Relaxed surfaces of Ga2SSe (R3m)

Miller indices refer to the conventional cell with roughly a = 3.6 Å, c = 23.2 Å. A slab's termination, or an adsorbate's site, needn't be the most stable one. Unless it was free, the lattice is the bulk crystal's, which may come from another functional.

A (11-20) slab (14 Ga, 7 S and 7 Se atoms), relaxed in r2SCAN+rVV10:
28
Lattice="6.3198 0 0 2.1066 7.7306 0 0 0 24.8861" pbc="T T F"
Se 4.103 3.523 6.621
S 6.333 6.627 6.962
Ga 6.027 2.448 7.247
Ga 6.042 0.02 7.408
Ga 3.219 2.432 8.61
Se 1.126 3.697 8.706
Ga 5.338 7.724 8.711
S 3.244 6.651 8.833
Se 4.256 3.614 10.541
Ga 0.075 0.033 10.646
Ga 6.395 2.475 10.596
S 6.386 6.768 10.629
Ga 3.241 0.064 12.443
Ga 3.233 2.481 12.443
Se 1.111 3.677 12.443
S 3.244 6.729 12.443
Ga 0.075 0.033 14.24
Ga 6.395 2.475 14.29
Se 4.256 3.614 14.345
S 6.386 6.768 14.257
S 3.244 6.651 16.053
Se 1.126 3.697 16.18
Ga 5.338 7.724 16.176
Ga 3.219 2.432 16.276
Ga 6.042 0.02 17.478
Ga 6.027 2.448 17.639
S 6.333 6.627 17.924
Se 4.103 3.523 18.265

A (11-20) slab (20 Ga, 10 S and 10 Se atoms), relaxed in r2SCAN+rVV10 with the first 16 atoms held:
40
Lattice="6.3198 0 0 2.1066 7.7306 0 0 0 30.3592" pbc="T T F"
Ga 3.16 0.007 12.443
Ga 3.16 2.439 12.443
Se 1.053 3.631 12.443
S 3.16 6.71 12.443
Ga 6.32 0.007 14.267
Ga 6.32 2.439 14.267
Se 4.213 3.631 14.267
S 6.32 6.71 14.267
Ga 3.16 0.007 16.092
Ga 3.16 2.439 16.092
Se 1.053 3.631 16.092
S 3.16 6.71 16.092
Ga 6.32 0.007 17.916
Ga 6.32 2.439 17.916
Se 4.213 3.631 17.916
S 6.32 6.71 17.916
Se 4.03 3.478 6.611
S 6.256 6.584 6.967
Ga 5.956 2.406 7.235
Ga 8.074 7.708 7.405
Ga 3.146 2.39 8.6
Se 1.056 3.658 8.691
Ga 5.257 7.681 8.711
S 3.164 6.608 8.836
Se 4.18 3.568 10.531
Ga 6.318 0.007 10.642
Ga 6.328 2.448 10.587
S 6.312 6.725 10.633
Ga 3.158 0.007 19.717
S 3.152 6.725 19.726
Ga 3.168 2.448 19.772
Se 1.02 3.568 19.829
S 6.324 6.608 21.523
Ga 2.097 7.681 21.648
Se 4.216 3.658 21.668
Ga 6.306 2.39 21.759
Ga 4.914 7.708 22.954
Ga 2.796 2.406 23.124
S 3.097 6.584 23.392
Se 7.19 3.478 23.749
